Relaxed structures: Pnma LaGaO3(110) on P63mc BeO(0001)A

1 cell of LaGaO3(110) on 8 of BeO(0001)A, with [001] along [11-20]; the film is strained by −2.1% and −2.4% in the plane and +1.8% along its normal. The learned potential PET-MAD placed the film on the substrate, for up to three pairs of terminations. DFT then relaxed up to 6 Å on each side of the interface, with the rest of the substrate held and the rest of the film rigid, and the same atoms of each slab alone.

The interface (72 Be, 18 Ga, 18 La and 126 O atoms), relaxed in r2SCAN+rVV10:
234
Lattice="5.3774 0 0 0 9.3139 0 0 0 53.76" pbc="T T F"
O 1.344 0.777 6.72
O 2.69 3.108 6.719
O 5.375 3.108 6.72
O 4.032 5.434 6.72
O 0.001 7.765 6.719
O 2.686 7.765 6.72
Be 4.032 3.884 7.123
Be 1.343 8.541 7.123
Be 0.241 1.694 7.239
Be 2.448 1.693 7.237
Be 1.343 3.609 7.235
Be 2.929 6.351 7.239
Be 5.137 6.35 7.237
Be 4.032 8.266 7.235
O 2.703 1.545 8.816
O 5.363 1.545 8.816
O 1.344 3.898 8.815
O 0.014 6.202 8.816
O 2.674 6.202 8.816
O 4.033 8.555 8.815
O 4.032 3.882 8.865
O 1.344 8.539 8.865
Be 1.344 0.745 9.373
Be 4.033 0.777 9.37
Be 2.716 3.122 9.373
Be 5.35 3.122 9.373
Be 1.345 5.434 9.37
Be 4.033 5.402 9.373
Be 0.028 7.779 9.373
Be 2.661 7.779 9.373
O 1.344 0.776 11.008
O 4.033 0.776 11.008
O 0 3.105 11.008
O 2.689 3.105 11.008
O 1.344 5.433 11.008
O 4.033 5.433 11.008
O 0 7.762 11.008
O 2.689 7.762 11.008
Be 0 1.552 11.541
Be 2.689 1.552 11.541
Be 1.344 3.881 11.541
Be 4.033 3.881 11.541
Be 0 6.209 11.541
Be 2.689 6.209 11.541
Be 1.344 8.538 11.541
Be 4.033 8.538 11.541
O 0 1.552 13.191
O 2.689 1.552 13.191
O 1.344 3.881 13.191
O 4.033 3.881 13.191
O 0 6.209 13.191
O 2.689 6.209 13.191
O 1.344 8.538 13.191
O 4.033 8.538 13.191
Be 1.344 0.776 13.724
Be 4.033 0.776 13.724
Be 0 3.105 13.724
Be 2.689 3.105 13.724
Be 1.344 5.433 13.724
Be 4.033 5.433 13.724
Be 0 7.762 13.724
Be 2.689 7.762 13.724
O 1.344 0.776 15.374
O 4.033 0.776 15.374
O 0 3.105 15.374
O 2.689 3.105 15.374
O 1.344 5.433 15.374
O 4.033 5.433 15.374
O 0 7.762 15.374
O 2.689 7.762 15.374
Be 0 1.552 15.907
Be 2.689 1.552 15.907
Be 1.344 3.881 15.907
Be 4.033 3.881 15.907
Be 0 6.209 15.907
Be 2.689 6.209 15.907
Be 1.344 8.538 15.907
Be 4.033 8.538 15.907
O 0 1.552 17.557
O 2.689 1.552 17.557
O 1.344 3.881 17.557
O 4.033 3.881 17.557
O 0 6.209 17.557
O 2.689 6.209 17.557
O 1.344 8.538 17.557
O 4.033 8.538 17.557
Be 1.344 0.776 18.09
Be 4.033 0.776 18.09
Be 0 3.105 18.09
Be 2.689 3.105 18.09
Be 1.344 5.433 18.09
Be 4.033 5.433 18.09
Be 0 7.762 18.09
Be 2.689 7.762 18.09
O 1.344 0.776 19.74
O 4.033 0.776 19.74
O 0 3.105 19.74
O 2.689 3.105 19.74
O 1.344 5.433 19.74
O 4.033 5.433 19.74
O 0 7.762 19.74
O 2.689 7.762 19.74
Be 0 1.552 20.273
Be 2.689 1.552 20.273
Be 1.344 3.881 20.273
Be 4.033 3.881 20.273
Be 0 6.209 20.273
Be 2.689 6.209 20.273
Be 1.344 8.538 20.273
Be 4.033 8.538 20.273
O 5.369 1.542 21.891
O 2.693 1.554 21.889
O 4.043 3.884 21.899
O 2.697 6.223 21.914
O 5.373 6.225 21.906
O 1.348 8.531 21.924
O 4.03 8.535 21.92
O 1.349 3.884 21.988
Be 2.767 3.069 22.449
Be 1.347 0.797 22.454
Be 4.022 0.783 22.466
Be 5.317 3.052 22.451
Be 4.041 5.439 22.525
Be 1.342 5.529 22.457
Be 2.7 7.755 22.466
Be 5.367 7.757 22.456
Be 1.353 3.882 23.898
O 1.352 0.767 24.051
O 3.998 0.78 24.07
O 0.027 3.07 24.071
O 2.707 3.122 24.071
O 1.337 5.439 24.07
O 4.048 5.447 24.117
O 5.372 7.8 24.123
O 2.694 7.794 24.161
Be 1.338 8.57 24.398
Be 4.042 8.59 24.483
Be 5.366 1.448 24.776
Be 2.668 1.565 24.776
Be 4.088 3.893 24.772
Be 2.707 6.173 24.811
Be 5.356 6.216 24.841
O 5.313 1.078 26.233
O 2.519 1.642 26.283
O 4.232 3.82 26.288
O 2.604 6.086 26.307
O 0.061 6.259 26.351
La 1.328 3.935 26.671
Ga 1.308 0.722 27.445
Ga 4.045 5.498 27.388
La 3.997 2.151 28.317
O 2.733 4.37 28.407
O 2.752 0.088 28.549
O 1.046 2.268 28.534
O 0.212 8.959 28.543
La 1.384 6.9 28.621
O 0.071 4.713 28.651
O 3.76 6.774 28.758
Ga 4.079 8.433 29.622
Ga 1.42 3.788 29.772
O 2.884 2.823 30.503
La 1.402 0.704 30.731
O 4.395 0.677 30.796
La 4.122 5.306 30.849
O 1.725 5.382 30.779
O 5.345 7.44 30.769
O 2.645 7.953 30.904
O 0.184 3.162 31.102
Ga 4.058 2.242 31.938
Ga 1.387 6.9 31.959
O 2.547 1.35 32.769
O 3.725 3.818 33.042
O 0.133 5.866 33.014
La 4.037 8.514 32.976
O 1.036 8.427 33.128
La 1.348 3.731 33.198
O 2.818 6.375 33.161
O 5.234 1.579 33.405
Ga 1.382 0.69 34.227
Ga 4.07 5.347 34.228
O 2.906 9.117 35.054
O 1.727 2.269 35.324
O 5.319 4.319 35.3
La 1.415 6.963 35.26
O 2.633 4.825 35.444
O 4.416 6.878 35.41
La 4.105 2.178 35.483
O 0.219 0.027 35.688
Ga 1.383 3.796 36.511
Ga 4.071 8.454 36.511
O 2.547 7.562 37.335
La 4.037 5.412 37.542
O 3.725 0.717 37.608
O 0.133 2.765 37.581
O 2.818 3.274 37.728
O 1.036 5.326 37.695
La 1.348 0.629 37.765
O 5.234 7.792 37.971
Ga 4.07 2.245 38.795
Ga 1.382 6.902 38.793
O 2.906 6.016 39.62
La 1.415 3.861 39.827
O 5.319 1.217 39.867
O 1.727 8.481 39.891
O 2.633 1.724 40.01
O 4.416 3.776 39.977
La 4.105 8.391 40.049
O 0.219 6.24 40.255
Ga 1.383 0.695 41.078
Ga 4.071 5.352 41.077
O 2.503 4.543 41.862
La 4.063 2.248 42.07
O 0.081 8.994 42.109
O 1.064 2.234 42.217
O 3.77 6.925 42.237
O 2.78 0.119 42.313
La 1.378 6.911 42.275
O 5.224 4.667 42.524
Ga 1.383 3.806 43.293
Ga 4.09 8.509 43.476
O 2.96 3.015 44.002
La 1.452 0.815 44.435
O 0.017 7.454 44.423
O 4.439 0.818 44.454
O 1.719 5.332 44.501
La 4.139 5.335 44.527
O 2.66 7.931 44.643
O 0.288 3.109 44.845
Ga 3.918 2.353 45.507
Ga 1.423 6.949 45.533
O 2.361 1.69 46.359
O 3.857 4.015 46.503
La 1.484 3.925 46.744
O 1.209 6.159 47.083

The strained slab of Pnma LaGaO3(110) alone (18 Ga, 18 La and 54 O atoms), relaxed in r2SCAN+rVV10:
90
Lattice="5.3774 0 0 0 9.3139 0 0 0 34.56" pbc="T T F"
O 1.625 1.511 6.749
La 1.336 3.736 6.978
O 4.325 3.594 7.28
O 0.409 5.921 7.436
Ga 1.367 0.676 8.271
Ga 4.244 5.246 8.288
O 2.492 4.492 8.918
O 0.117 8.989 9.122
La 4.034 2.262 9.249
O 1.058 2.248 9.344
O 3.729 6.778 9.345
O 2.764 0.138 9.369
La 1.345 6.794 9.362
O 5.205 4.584 9.787
Ga 4.08 8.41 10.319
Ga 1.406 3.796 10.494
O 2.954 2.943 11.251
La 1.411 0.704 11.514
O 4.402 0.685 11.548
O 0.021 7.489 11.463
O 1.734 5.374 11.562
La 4.109 5.349 11.726
O 2.719 7.929 11.683
O 0.29 3.075 11.941
Ga 4.1 2.254 12.711
Ga 1.413 6.917 12.706
O 2.573 1.369 13.539
La 4.063 8.533 13.746
O 3.751 3.837 13.812
O 0.159 5.885 13.785
O 2.844 6.394 13.931
O 1.062 8.446 13.899
La 1.374 3.75 13.968
O 5.26 1.598 14.175
Ga 1.408 0.709 14.997
Ga 4.096 5.365 14.998
O 2.932 9.136 15.824
La 1.441 6.982 16.031
O 1.753 2.288 16.094
O 5.345 4.338 16.071
O 2.659 4.844 16.214
O 4.442 6.897 16.181
La 4.131 2.197 16.253
O 0.245 0.046 16.459
Ga 1.409 3.815 17.281
Ga 4.097 8.473 17.281
O 2.573 7.581 18.105
La 4.063 5.431 18.312
O 3.751 0.736 18.378
O 0.159 2.784 18.351
La 1.374 0.648 18.535
O 2.844 3.293 18.498
O 1.062 5.345 18.465
O 5.26 7.81 18.741
Ga 4.096 2.264 19.565
Ga 1.408 6.921 19.564
O 2.932 6.035 20.39
O 5.345 1.236 20.637
La 1.441 3.88 20.597
O 4.442 3.795 20.747
O 1.753 8.5 20.661
O 2.659 1.743 20.781
La 4.131 8.409 20.819
O 0.245 6.259 21.025
Ga 1.409 0.713 21.848
Ga 4.097 5.371 21.847
O 2.529 4.562 22.632
La 4.089 2.267 22.841
O 0.107 9.013 22.88
O 1.09 2.253 22.987
La 1.404 6.93 23.045
O 3.796 6.944 23.007
O 2.806 0.138 23.083
O 5.25 4.686 23.294
Ga 1.409 3.825 24.063
Ga 4.116 8.528 24.246
O 2.986 3.034 24.772
La 1.478 0.834 25.205
O 4.465 0.837 25.225
O 0.043 7.473 25.193
O 1.745 5.351 25.271
La 4.165 5.354 25.297
O 2.686 7.949 25.414
O 0.314 3.128 25.615
Ga 3.944 2.372 26.277
Ga 1.449 6.968 26.303
O 2.386 1.709 27.129
O 3.883 4.034 27.273
La 1.51 3.944 27.514
O 1.234 6.178 27.853

The strained slab of Pnma LaGaO3(110) alone (18 Ga, 18 La and 54 O atoms), relaxed in r2SCAN+rVV10:
90
Lattice="5.3774 0 0 0 9.3139 0 0 0 33.6" pbc="T T F"
O 1.774 8.429 6.628
O 5.08 1.363 6.737
La 4.055 8.537 6.662
O 4.977 6.462 6.815
Ga 1.194 7.038 7.711
Ga 4.071 2.296 7.871
O 2.649 3.336 8.273
La 4.078 5.384 8.735
La 1.255 0.878 8.778
O 2.877 7.43 8.84
O 3.585 0.762 8.866
O 1.119 5.53 8.914
O 0.147 8.138 8.864
O 5.282 3.017 9.114
Ga 1.442 3.891 9.885
Ga 4.028 8.536 9.989
O 2.917 4.722 10.803
O 5.285 0.29 11.046
O 1.747 2.28 10.959
La 1.423 6.915 10.995
O 4.412 6.985 11.127
La 4.115 2.396 11.247
O 2.62 9.002 11.205
O 0.23 4.527 11.388
Ga 1.387 0.774 12.204
Ga 4.09 5.428 12.233
O 2.564 6.326 13.053
O 0.15 1.809 13.299
O 3.741 3.857 13.326
La 4.053 8.476 13.261
O 2.835 1.3 13.446
O 1.053 8.562 13.413
La 1.365 3.945 13.483
O 5.251 6.097 13.69
Ga 4.087 2.329 14.513
Ga 1.399 6.986 14.512
O 2.923 7.873 15.339
La 1.432 0.713 15.545
O 5.335 3.357 15.585
O 1.743 5.407 15.609
O 4.432 0.798 15.695
O 2.649 2.85 15.729
La 4.122 5.498 15.767
O 0.236 7.649 15.973
Ga 1.399 3.88 16.796
Ga 4.087 8.536 16.795
O 2.564 0.114 17.62
La 4.053 2.263 17.827
O 0.15 4.911 17.865
O 3.741 6.959 17.893
O 1.053 2.35 17.98
O 2.835 4.402 18.012
La 1.365 7.047 18.049
O 5.251 9.198 18.256
Ga 1.399 0.774 19.078
Ga 4.087 5.431 19.079
O 2.923 1.66 19.905
La 1.432 3.815 20.112
O 5.335 6.459 20.151
O 1.743 8.509 20.175
O 4.432 3.899 20.262
O 2.649 5.952 20.295
La 4.122 8.599 20.334
O 0.236 1.436 20.539
Ga 4.087 2.324 21.362
Ga 1.399 6.981 21.362
O 2.564 3.226 22.202
La 4.05 5.358 22.337
O 0.17 8.063 22.372
O 3.759 0.766 22.458
O 2.877 7.469 22.546
La 1.365 0.838 22.606
O 1.051 5.474 22.616
O 5.255 3.032 22.781
Ga 4.141 8.533 23.6
Ga 1.351 3.869 23.701
O 2.895 4.74 24.463
O 5.287 0.325 24.744
O 1.672 2.229 24.676
O 4.594 7.005 24.732
O 2.645 8.935 24.738
La 1.55 6.868 24.799
La 4.087 2.373 24.85
O 0.15 4.421 25.309
Ga 4.104 5.461 25.715
Ga 1.607 0.734 25.893
O 3.213 1.32 26.775
O 3.076 6.377 26.848
La 4.117 8.538 26.898
O 1.011 8.685 26.992

The interface (72 Be, 18 Ga, 18 La and 126 O atoms), relaxed in r2SCAN+rVV10:
234
Lattice="5.3774 0 0 0 9.3139 0 0 0 53.76" pbc="T T F"
O 1.344 0.777 6.857
O 2.69 3.108 6.856
O 5.375 3.108 6.857
O 4.032 5.434 6.857
O 0.001 7.765 6.856
O 2.686 7.765 6.857
Be 4.032 3.884 7.261
Be 1.343 8.541 7.261
Be 0.241 1.694 7.377
Be 2.448 1.693 7.375
Be 1.343 3.609 7.373
Be 2.929 6.351 7.377
Be 5.137 6.35 7.375
Be 4.032 8.266 7.373
O 2.703 1.545 8.953
O 5.363 1.545 8.954
O 1.344 3.898 8.952
O 4.032 3.882 9.002
O 0.014 6.202 8.953
O 2.674 6.202 8.954
O 1.344 8.539 9.002
O 4.033 8.555 8.952
Be 1.344 0.745 9.511
Be 4.033 0.777 9.508
Be 2.716 3.122 9.511
Be 5.35 3.122 9.51
Be 1.345 5.434 9.508
Be 4.033 5.402 9.511
Be 0.028 7.779 9.511
Be 2.661 7.779 9.51
O 1.344 0.776 11.145
O 4.033 0.776 11.145
O 0 3.105 11.145
O 2.689 3.105 11.145
O 1.344 5.433 11.145
O 4.033 5.433 11.145
O 0 7.762 11.145
O 2.689 7.762 11.145
Be 0 1.552 11.678
Be 2.689 1.552 11.678
Be 1.344 3.881 11.678
Be 4.033 3.881 11.678
Be 0 6.209 11.678
Be 2.689 6.209 11.678
Be 1.344 8.538 11.678
Be 4.033 8.538 11.678
O 0 1.552 13.329
O 2.689 1.552 13.329
O 1.344 3.881 13.329
O 4.033 3.881 13.329
O 0 6.209 13.329
O 2.689 6.209 13.329
O 1.344 8.538 13.329
O 4.033 8.538 13.329
Be 1.344 0.776 13.861
Be 4.033 0.776 13.861
Be 0 3.105 13.861
Be 2.689 3.105 13.861
Be 1.344 5.433 13.861
Be 4.033 5.433 13.861
Be 0 7.762 13.861
Be 2.689 7.762 13.861
O 1.344 0.776 15.512
O 4.033 0.776 15.512
O 0 3.105 15.512
O 2.689 3.105 15.512
O 1.344 5.433 15.512
O 4.033 5.433 15.512
O 0 7.762 15.512
O 2.689 7.762 15.512
Be 0 1.552 16.045
Be 2.689 1.552 16.045
Be 1.344 3.881 16.045
Be 4.033 3.881 16.045
Be 0 6.209 16.045
Be 2.689 6.209 16.045
Be 1.344 8.538 16.045
Be 4.033 8.538 16.045
O 0 1.552 17.695
O 2.689 1.552 17.695
O 1.344 3.881 17.695
O 4.033 3.881 17.695
O 0 6.209 17.695
O 2.689 6.209 17.695
O 1.344 8.538 17.695
O 4.033 8.538 17.695
Be 1.344 0.776 18.228
Be 4.033 0.776 18.228
Be 0 3.105 18.228
Be 2.689 3.105 18.228
Be 1.344 5.433 18.228
Be 4.033 5.433 18.228
Be 0 7.762 18.228
Be 2.689 7.762 18.228
O 1.344 0.776 19.878
O 4.033 0.776 19.878
O 0 3.105 19.878
O 2.689 3.105 19.878
O 1.344 5.433 19.878
O 4.033 5.433 19.878
O 0 7.762 19.878
O 2.689 7.762 19.878
Be 0 1.552 20.411
Be 2.689 1.552 20.411
Be 1.344 3.881 20.411
Be 4.033 3.881 20.411
Be 0 6.209 20.411
Be 2.689 6.209 20.411
Be 1.344 8.538 20.411
Be 4.033 8.538 20.411
O 4.013 3.849 22.022
O 2.693 6.21 21.999
O 4.025 8.548 22.046
O 1.359 8.556 22.049
O 2.681 1.557 22.091
O 5.368 1.55 22.079
O 1.336 3.863 22.06
O 0.04 6.224 22.072
Be 4.004 5.393 22.444
Be 1.323 0.778 22.646
Be 4.035 0.774 22.643
Be 2.669 3.105 22.64
Be 1.434 5.379 22.557
Be 2.695 7.754 22.649
Be 0.005 7.877 22.567
Be 5.343 3.095 22.684
O 4.083 5.445 23.982
Be 0.036 6.226 23.959
O 1.364 5.435 24.2
O 5.374 7.76 24.186
O 1.336 0.762 24.292
O 3.992 0.756 24.29
O 2.632 3.113 24.335
O 5.274 3.135 24.308
O 2.702 7.68 24.259
Be 2.663 1.546 24.561
Be 2.809 6.05 24.811
Be 3.895 4.077 24.873
Be 1.369 8.478 24.902
Be 3.987 8.497 24.916
Be 5.329 1.569 24.975
Be 1.221 3.885 24.953
O 3.346 5.132 26.099
O 1.301 8.241 26.415
O 4.018 8.293 26.45
O 5.332 1.558 26.491
O 0.986 4.121 26.463
La 5.361 6.274 26.833
Ga 0.052 3.02 27.625
Ga 2.665 7.934 27.661
La 5.322 0.145 28.464
O 1.553 6.666 28.545
O 4.034 2.268 28.681
La 2.671 4.513 28.717
O 5.06 4.677 28.706
O 4.171 7.203 28.814
O 1.322 2.523 28.919
O 2.33 9.262 28.878
Ga 2.7 1.536 29.862
Ga 0.063 6.222 29.946
O 1.47 5.219 30.726
O 4.068 0.555 30.847
La 0.019 3.102 30.967
O 3.026 3.103 31.048
O 0.411 7.743 31.02
La 2.767 7.76 31.049
O 1.359 1.039 31.177
O 4.142 5.601 31.241
Ga 0.041 9.31 32.12
Ga 2.686 4.679 32.159
O 1.182 3.784 32.966
La 2.672 1.634 33.174
O 2.36 6.252 33.239
O 4.145 8.3 33.212
O 5.048 1.547 33.326
La 5.36 6.165 33.396
O 1.453 8.809 33.359
O 3.869 4.013 33.603
Ga 0.017 3.124 34.425
Ga 2.705 7.78 34.426
O 1.541 2.237 35.252
La 0.05 0.083 35.458
O 0.361 4.702 35.522
O 3.953 6.753 35.498
O 1.267 7.259 35.642
O 3.051 9.312 35.608
La 2.74 4.612 35.68
O 4.231 2.461 35.886
Ga 2.706 1.574 36.709
Ga 0.018 6.23 36.709
O 1.182 0.682 37.533
La 2.672 7.846 37.74
O 2.36 3.151 37.806
O 4.145 5.199 37.779
O 1.453 5.708 37.925
O 5.048 7.76 37.892
La 5.36 3.063 37.962
O 3.869 0.911 38.169
Ga 0.017 0.022 38.991
Ga 2.705 4.679 38.992
O 1.541 8.449 39.818
La 0.05 6.295 40.025
O 0.361 1.601 40.088
O 3.953 3.651 40.064
La 2.74 1.511 40.247
O 1.267 4.158 40.208
O 3.051 6.21 40.175
O 4.231 8.674 40.452
Ga 0.018 3.128 41.275
Ga 2.706 7.786 41.275
O 1.247 6.835 42.086
O 4.086 2.121 42.299
O 2.366 0.038 42.442
La 5.371 0.012 42.424
La 2.672 4.707 42.372
O 5.057 4.661 42.427
O 1.403 2.522 42.499
O 3.946 7.213 42.675
Ga 0.063 6.252 43.487
Ga 2.689 1.585 43.642
O 4.086 0.619 44.5
O 1.358 5.264 44.535
La 0.052 3.176 44.584
O 2.977 3.251 44.553
O 0.538 7.837 44.578
O 4.112 5.802 44.809
La 2.874 7.79 44.824
O 1.345 1.118 45.087
Ga 0.029 0.005 45.668
Ga 3.008 4.63 45.823
O 4.65 4.01 46.652
La 0.112 6.128 46.847
O 4.511 8.309 46.84
O 2.384 5.941 46.953

The strained slab of Pnma LaGaO3(110) alone (18 Ga, 18 La and 54 O atoms), relaxed in r2SCAN+rVV10:
90
Lattice="5.3774 0 0 0 9.3139 0 0 0 33.6" pbc="T T F"
La 5.326 6.313 6.61
O 3.047 6.466 6.583
O 0.884 4.145 6.665
O 0.805 8.414 6.852
Ga 2.433 7.793 7.71
Ga 0.011 3.135 7.846
O 4.07 2.023 8.42
La 2.554 4.658 8.699
O 1.298 6.636 8.695
O 4.878 4.607 8.943
La 5.369 9.284 8.907
O 1.331 2.517 9.006
O 4.045 7.201 8.984
O 2.433 9.197 8.961
Ga 2.728 1.547 9.872
Ga 5.354 6.2 10.018
O 1.463 5.238 10.831
O 4.031 0.619 11.002
La 0.035 3.121 11.089
O 3.051 3.106 11.057
O 0.369 7.791 11.075
La 2.752 7.751 11.148
O 1.345 1.016 11.214
O 4.164 5.622 11.418
Ga 0.043 0 12.237
Ga 2.694 4.678 12.225
O 1.193 3.775 13.059
La 2.683 1.625 13.266
O 2.371 6.244 13.332
O 4.156 8.292 13.304
O 5.059 1.539 13.418
La 5.371 6.156 13.488
O 1.464 8.801 13.451
O 3.88 4.005 13.695
Ga 0.028 3.115 14.517
Ga 2.716 7.772 14.518
O 1.552 2.229 15.344
La 0.061 0.074 15.55
O 0.372 4.694 15.614
O 3.964 6.744 15.59
O 1.278 7.251 15.734
O 3.062 9.303 15.7
La 2.751 4.604 15.773
O 4.242 2.453 15.978
Ga 2.717 1.565 16.801
Ga 0.029 6.221 16.801
O 1.193 0.674 17.625
La 2.683 7.838 17.832
O 2.371 3.143 17.898
O 4.156 5.191 17.871
O 1.464 5.699 18.018
O 5.059 7.751 17.985
La 5.371 3.055 18.055
O 3.88 0.903 18.261
Ga 0.028 0.014 19.083
Ga 2.716 4.671 19.085
O 1.552 8.441 19.91
La 0.061 6.287 20.117
O 0.372 1.593 20.181
O 3.964 3.643 20.157
La 2.751 1.502 20.339
O 1.278 4.149 20.3
O 3.062 6.202 20.267
O 4.242 8.665 20.545
Ga 0.029 3.12 21.368
Ga 2.717 7.778 21.367
O 1.258 6.827 22.178
O 4.097 2.113 22.391
La 0.004 0.004 22.516
O 2.377 0.029 22.534
La 2.683 4.699 22.465
O 5.068 4.652 22.52
O 1.414 2.513 22.592
O 3.957 7.204 22.768
Ga 0.074 6.244 23.579
Ga 2.7 1.577 23.734
O 4.097 0.611 24.592
O 2.988 3.243 24.645
O 1.369 5.256 24.628
La 0.064 3.167 24.676
O 0.549 7.829 24.67
O 4.123 5.794 24.901
La 2.885 7.782 24.916
O 1.356 1.11 25.18
Ga 0.04 9.31 25.76
Ga 3.019 4.621 25.915
O 4.661 4.001 26.744
La 0.123 6.119 26.94
O 4.521 8.301 26.932
O 2.395 5.933 27.045
